Relaxed structures: amorphous Fe75B16Ta9

A learned potential made each cell by melting and quenching, and DFT then relaxed it at 0 K.

A cell of the glass, with its volume free (B15Fe73Ta9), relaxed in r2SCAN:
97
Lattice="10.3476 0 0 0 10.3476 0 0 0 10.3476" pbc="T T T"
Fe 5.296 9.579 0.181
Fe 0.781 3.177 0.347
Fe 3.337 8.218 0.368
Fe 7.042 3.815 0.461
Fe 5.875 6.881 0.465
Fe 5.764 1.811 0.558
Fe 3.334 2.95 0.626
Fe 8.856 9.732 0.629
Fe 3.144 0.491 0.708
Fe 8.636 1.813 0.844
B 6.989 8.685 0.918
B 9.08 3.782 0.962
Fe 1.338 7.228 1.035
Fe 10.2 5.425 1.101
Fe 0.638 0.82 1.244
B 1.924 9.374 1.594
B 5.349 3.391 1.841
Fe 8.328 7.358 1.76
Fe 6.91 0.052 2.103
Fe 1.733 4.827 2.235
Ta 3.897 6.512 2.18
Fe 0.04 8.924 2.181
Fe 6.239 5.294 2.283
Fe 3.909 9.346 2.404
Fe 2.144 2.138 2.59
Fe 7.286 2.625 2.606
Fe 4.69 1.417 2.657
Fe 10.255 3.101 2.718
Fe 8.575 4.851 2.687
Fe 6.096 7.99 2.703
Fe 9.204 0.949 3.143
Fe 3.777 4.056 3.06
Fe 10.303 6.737 3.314
Fe 2.121 8.076 3.379
B 5.541 9.879 3.541
Fe 8.475 9.044 3.636
Ta 1.335 0.149 4.021
B 1.704 3.708 4.043
B 6.964 4.541 4.038
Fe 5.579 3.125 4.2
Fe 5.146 5.714 4.371
Fe 2.444 5.888 4.426
Ta 7.785 6.584 4.516
Fe 4.409 7.976 4.517
Fe 3.901 0.04 4.627
Fe 6.769 1.024 4.62
Fe 3.225 2.346 4.698
Fe 0.121 4.873 4.739
Ta 8.541 3.213 4.948
Fe 0.135 8.459 5.003
Fe 6.524 9.053 5.115
Fe 0.618 2.209 5.248
Fe 8.962 0.242 5.508
B 4.257 4.129 5.531
B 9.759 6.704 5.743
Fe 2.26 3.878 6.218
Fe 6.313 4.477 6.181
Ta 2.488 8.456 6.186
Fe 4.983 2.175 6.383
Fe 3.775 6.089 6.384
Fe 8.338 8.349 6.444
B 7.02 2.429 6.507
Fe 6.172 6.855 6.541
Fe 1.171 6.021 6.621
Fe 2.735 1.053 6.702
Fe 4.647 9.779 6.694
Fe 0.604 0.002 6.942
Fe 6.878 0.409 7.129
Fe 10.216 3.836 7.068
B 8.024 3.759 7.224
Fe 8.614 5.8 7.197
B 6.293 8.728 7.196
Fe 8.964 1.811 7.282
B 0.966 2.101 7.393
Fe 10.346 7.882 7.565
Fe 4.418 4.197 7.818
B 2.734 5.504 8.114
Fe 9.12 9.767 8.315
B 5.581 9.594 8.536
Fe 6.671 2.783 8.579
Fe 6.669 5.248 8.572
Ta 4.616 7.241 8.557
Fe 3.218 9.558 8.628
Fe 2.216 3.478 8.672
Fe 2.032 7.448 8.706
Ta 4.473 1.461 8.758
Ta 0.431 5.497 9.024
Ta 7.421 8.005 9.044
Fe 1.947 1.236 9.111
Fe 8.91 3.674 9.165
Fe 10.019 1.357 9.325
Fe 7.25 0.535 9.516
Fe 0.998 9.433 9.875
Fe 9.768 7.653 10.002
Fe 4.938 4.598 10.294
Fe 2.664 5.405 10.319
Fe 8.208 5.776 10.321

A cell of the glass, with its volume free (B17Fe77Ta9), relaxed in r2SCAN:
103
Lattice="10.5339 0 0 0 10.5339 0 0 0 10.5339" pbc="T T T"
Fe 0.157 0.055 0.001
Fe 9.554 2.829 0.091
Fe 5.085 3.165 0.133
B 1.044 2.149 0.249
B 0.867 6.465 0.654
Fe 9.782 8.05 0.749
Fe 2.814 3.491 0.788
Fe 1.74 8.469 1.114
Fe 0.725 4.34 1.315
Fe 2.98 6.087 1.396
Ta 8.432 0.507 1.52
Fe 2.098 0.6 1.484
Fe 7.532 2.924 1.585
Ta 9.118 5.597 1.74
Fe 7.569 7.879 1.672
Fe 3.896 9.466 1.655
Fe 6.21 9.9 1.654
Fe 6.547 5.116 1.75
Ta 4.816 1.586 1.924
Fe 0.055 1.865 2.106
Fe 5.264 7.08 2.272
Fe 4.302 4.339 2.415
Fe 10.486 9.764 2.418
B 3.161 7.707 2.505
Fe 1.023 6.704 2.647
B 2.331 4.701 2.773
Fe 2.37 2.598 3.049
B 6.133 3.391 3
B 1.137 0.698 3.45
Fe 9.068 3.293 3.376
Fe 9.613 7.788 3.467
Fe 1.884 8.913 3.531
Fe 3.171 0.317 3.742
Fe 7.71 6.31 3.774
Fe 5.333 10.489 3.812
Fe 7.188 1.557 3.855
Fe 0.668 4.706 3.885
Ta 7.458 9.137 3.883
Fe 4.362 8.451 3.991
Fe 9.423 0.474 4.191
Fe 5.348 5.377 4.156
Fe 2.942 6.4 4.195
Fe 4.8 2.573 4.336
B 5.964 7.325 4.499
Fe 0.42 2.427 4.569
Fe 7.205 4.018 4.76
Fe 2.964 4.062 4.983
Fe 0.775 7.291 5.11
Fe 0.86 10.124 5.274
Fe 2.482 1.664 5.381
B 6.248 0.321 5.514
Ta 9.479 5.202 5.691
B 1.449 5.396 5.754
Fe 3.001 8.801 5.858
Fe 5.874 8.897 5.95
Fe 8.026 0.02 6.142
Fe 6.947 6.39 6.088
Fe 6.333 2.202 6.213
Ta 9.026 2.259 6.247
Fe 4.501 6.805 6.171
Ta 9.136 8.171 6.191
Fe 4.352 0.584 6.277
B 4.183 2.684 6.291
Fe 5.192 4.447 6.301
B 2.341 6.777 6.397
B 0.798 1.433 6.544
Fe 0.861 3.582 6.67
Fe 7.357 4.195 7.214
Fe 1.109 8.415 7.25
Fe 10.076 10.395 7.306
Fe 2.189 0.083 7.467
Fe 3.015 4.884 7.459
Fe 2.725 2.412 7.664
Fe 0.616 6.041 7.667
Fe 6.317 0.343 7.924
Fe 8.504 6.177 7.987
Fe 6.867 8.09 7.992
Fe 4.589 9.159 7.992
B 8.162 9.694 7.979
B 7.324 2.33 8.158
Fe 5.15 2.708 8.323
Fe 9.524 3.836 8.256
Fe 5.719 5.936 8.283
Fe 3.194 7.29 8.252
B 4.023 0.637 8.356
Fe 0.474 1.635 8.609
B 0.783 9.731 8.797
Fe 9.492 8.376 8.856
Fe 8.717 0.913 8.978
Fe 1.213 3.73 9.302
B 3.432 3.754 9.315
Fe 1.139 7.734 9.542
Fe 2.732 9.653 9.662
Ta 7.393 4.253 9.779
Fe 2.363 5.654 9.765
Fe 9.988 5.716 9.838
Fe 2.898 1.595 9.904
Fe 7.393 9.466 9.985
Fe 4.979 0.202 10.14
Fe 7.496 6.832 10.131
Fe 6.86 1.632 10.203
Ta 5.029 8.001 10.301
Fe 4.765 5.444 10.459

A cell of the glass, with its volume free (B15Fe73Ta9), relaxed in r2SCAN:
97
Lattice="10.3585 0 0 0 10.3585 0 0 0 10.3585" pbc="T T T"
Fe 0.657 9.716 0.005
B 9.088 0.753 0.081
Fe 4.275 3.487 0.104
Fe 1.786 6.905 0.147
B 5.427 7.494 0.07
Fe 6.925 2.861 0.183
Ta 3.412 9.016 0.229
Fe 0.546 1.769 0.27
Fe 8.334 5.096 0.328
Fe 9.801 7.066 0.311
Fe 6.449 9.309 0.254
B 2.139 3.222 0.476
Fe 2.974 1.324 0.588
Fe 0.467 4.528 0.588
Fe 4.201 6.13 0.903
Fe 8.699 8.98 1.104
B 4.899 0.081 1.435
Fe 7.031 6.883 1.441
Fe 7.273 0.751 1.467
Fe 5.202 2.097 1.731
Fe 8.758 3.089 1.78
B 1.576 0.387 1.903
Fe 6.264 4.41 1.901
Fe 2.438 4.788 1.93
Fe 9.859 0.467 2.005
B 0.885 6.396 2.026
Fe 5.269 8.337 2.234
Fe 0.86 8.7 2.165
B 8.065 5.267 2.423
Fe 2.805 7.327 2.401
Ta 0.944 2.653 2.515
Fe 3.202 9.746 2.762
B 6.888 2.387 2.892
Fe 10.108 4.847 2.914
Fe 3.309 1.689 3.084
Fe 7.562 9.071 3.056
Fe 4.309 5.492 3.209
Ta 9.216 7.107 3.284
Fe 8.482 1.253 3.616
Fe 6.563 6.294 3.716
Ta 5.504 0.346 3.815
Fe 5.325 3.384 3.921
Fe 1.216 0.796 4.213
Ta 8.07 3.928 4.325
Fe 4.094 7.903 4.321
B 6.153 8.396 4.314
Fe 9.686 9.563 4.34
Ta 1.585 5.998 4.414
Fe 1.772 8.729 4.376
Ta 2.929 3.374 4.897
Fe 0.331 3.461 4.855
Fe 6.888 1.933 5.247
Fe 7.447 9.988 5.345
B 4.647 1.889 5.438
Fe 3.343 0.164 5.541
Fe 4.341 5.6 5.538
B 5.734 7.105 5.476
Fe 7.841 7.693 5.526
Fe 0.118 7.796 5.745
Fe 9.488 1.413 5.781
Fe 9.607 5.493 5.933
Fe 6.978 5.464 6.047
Fe 5.333 9.003 6.118
Fe 5.54 3.586 6.292
Fe 1.185 9.945 6.507
Fe 1.351 1.953 6.559
Ta 2.889 7.663 6.581
Fe 1.853 4.552 6.948
Fe 9.232 9.464 6.854
B 7.877 0.704 7.045
Fe 5.724 0.916 7.026
B 0.865 6.45 6.993
Fe 9.923 3.527 7.21
Fe 7.774 2.695 7.343
Fe 5.807 6.989 7.587
Ta 3.623 2.264 7.667
Fe 8.983 7.127 7.651
Fe 4.178 5.063 7.842
Fe 6.907 9.231 7.896
Fe 3.977 9.61 7.894
Fe 9.926 1.042 8.314
Fe 7.8 4.948 8.273
B 1.986 6.311 8.311
Fe 0.909 8.286 8.419
Fe 5.795 3.108 8.583
Fe 2.078 0.479 8.74
Fe 0.063 5.441 8.756
Fe 1.326 2.982 8.855
Fe 3.758 7.11 9.01
Fe 7.442 0.95 9.127
B 5.315 8.559 9.055
Fe 8.955 9.197 9.192
Fe 9.161 3.083 9.527
Fe 7.447 7.271 9.491
Fe 2.598 4.835 9.593
Fe 5.081 0.838 9.716
Fe 5.875 5.366 9.778

A cell of the glass, with its volume free (B17Fe77Ta9), relaxed in r2SCAN:
103
Lattice="10.5262 0 0 0 10.5262 0 0 0 10.5262" pbc="T T T"
Fe 2.027 3.858 0.104
B 10.355 3.974 0.266
Fe 2.491 6.231 0.28
B 10.334 1.247 0.359
Fe 2.304 8.674 0.364
Fe 6.34 4.712 0.481
Fe 6.367 9.814 0.467
Fe 8.941 10.159 0.531
B 4.032 4.647 0.645
Fe 6.387 7.176 0.574
Ta 6.67 2.08 0.881
Fe 3.796 2.579 1.266
Fe 0.252 5.761 1.388
Fe 4.516 6.362 1.527
Fe 0.424 8.258 1.609
Fe 3.535 10.114 1.581
Fe 0.773 0.059 1.728
Fe 8.809 3.789 1.699
Fe 0.722 2.775 1.768
Fe 8.118 5.938 1.931
Fe 7.8 8.4 2.031
Fe 9.164 1.498 2.141
Fe 2.74 4.675 2.336
Fe 5.285 8.689 2.356
Fe 5.434 4.019 2.523
Fe 7.263 0.223 2.558
Fe 5.024 0.939 2.636
B 9.52 7.218 2.673
Ta 2.806 7.591 2.861
Fe 2.56 1.417 3.008
Fe 6.226 6.445 3.199
B 1.235 5.604 3.268
B 9.763 3.137 3.401
Ta 9.515 9.532 3.436
B 4.25 5.617 3.492
Fe 7.737 3.952 3.823
Fe 1.645 9.72 3.783
Fe 0.321 1.392 3.902
Fe 9.797 5.374 3.876
Fe 3.779 3.224 4.01
Fe 0.565 7.422 4.101
Fe 6.239 2.107 4.215
Fe 1.255 3.671 4.306
Fe 8.157 7.291 4.27
Fe 6.69 9.345 4.322
Fe 4.069 9.731 4.304
B 4.216 1.256 4.609
Fe 2.632 5.787 4.738
Fe 8.642 1.123 4.8
Fe 4.775 7.389 4.969
Ta 5.413 4.755 5.339
Fe 9.612 3.379 5.447
Fe 2.271 1.502 5.526
B 8.464 9.425 5.568
Fe 0.061 10 5.788
B 0.149 1.547 5.944
Fe 8.163 5.471 5.895
Fe 9.683 7.647 6.012
Ta 2.248 8.284 5.997
B 5.296 9.232 5.991
Fe 4.807 2.427 6.2
Fe 7.359 3.078 6.219
Fe 2.918 3.912 6.218
Ta 6.841 0.493 6.445
Fe 7.023 8.091 6.448
Fe 0.763 5.641 6.521
Fe 3.95 0.221 6.641
Fe 3.65 6.084 6.885
Fe 0.863 3.188 7.056
Fe 9.281 1.542 7.423
Fe 6.114 6.128 7.369
Fe 4.558 8.065 7.541
Fe 1.036 0.637 7.739
B 4.586 4.208 7.698
B 0.987 9.157 7.713
Fe 9.129 4 7.828
Ta 8.957 9.395 7.925
Fe 8.526 6.445 8.002
Fe 3.072 2.231 8.132
B 7.633 2.377 8.163
Fe 0.132 7.408 8.184
Fe 5.653 1.95 8.294
Fe 5.596 9.945 8.29
Fe 6.7 4.175 8.548
Fe 2.565 4.707 8.5
Fe 2.401 7.333 8.638
Fe 2.944 9.816 8.657
Fe 6.735 8.057 8.909
Fe 7.487 0.581 9.212
B 9.828 0.695 9.269
Fe 0.475 2.638 9.275
Fe 0.361 5.365 9.269
Fe 4.688 5.944 9.364
B 6.957 6.076 9.415
Fe 4.572 3.397 9.716
Fe 0.448 9.437 9.715
Fe 8.783 2.488 10.023
Fe 4.667 0.747 10.136
Fe 8.648 4.981 10.13
Fe 4.49 8.399 10.111
B 0.783 7.317 10.2
Ta 2.123 1.105 10.4
Ta 8.977 7.522 10.376
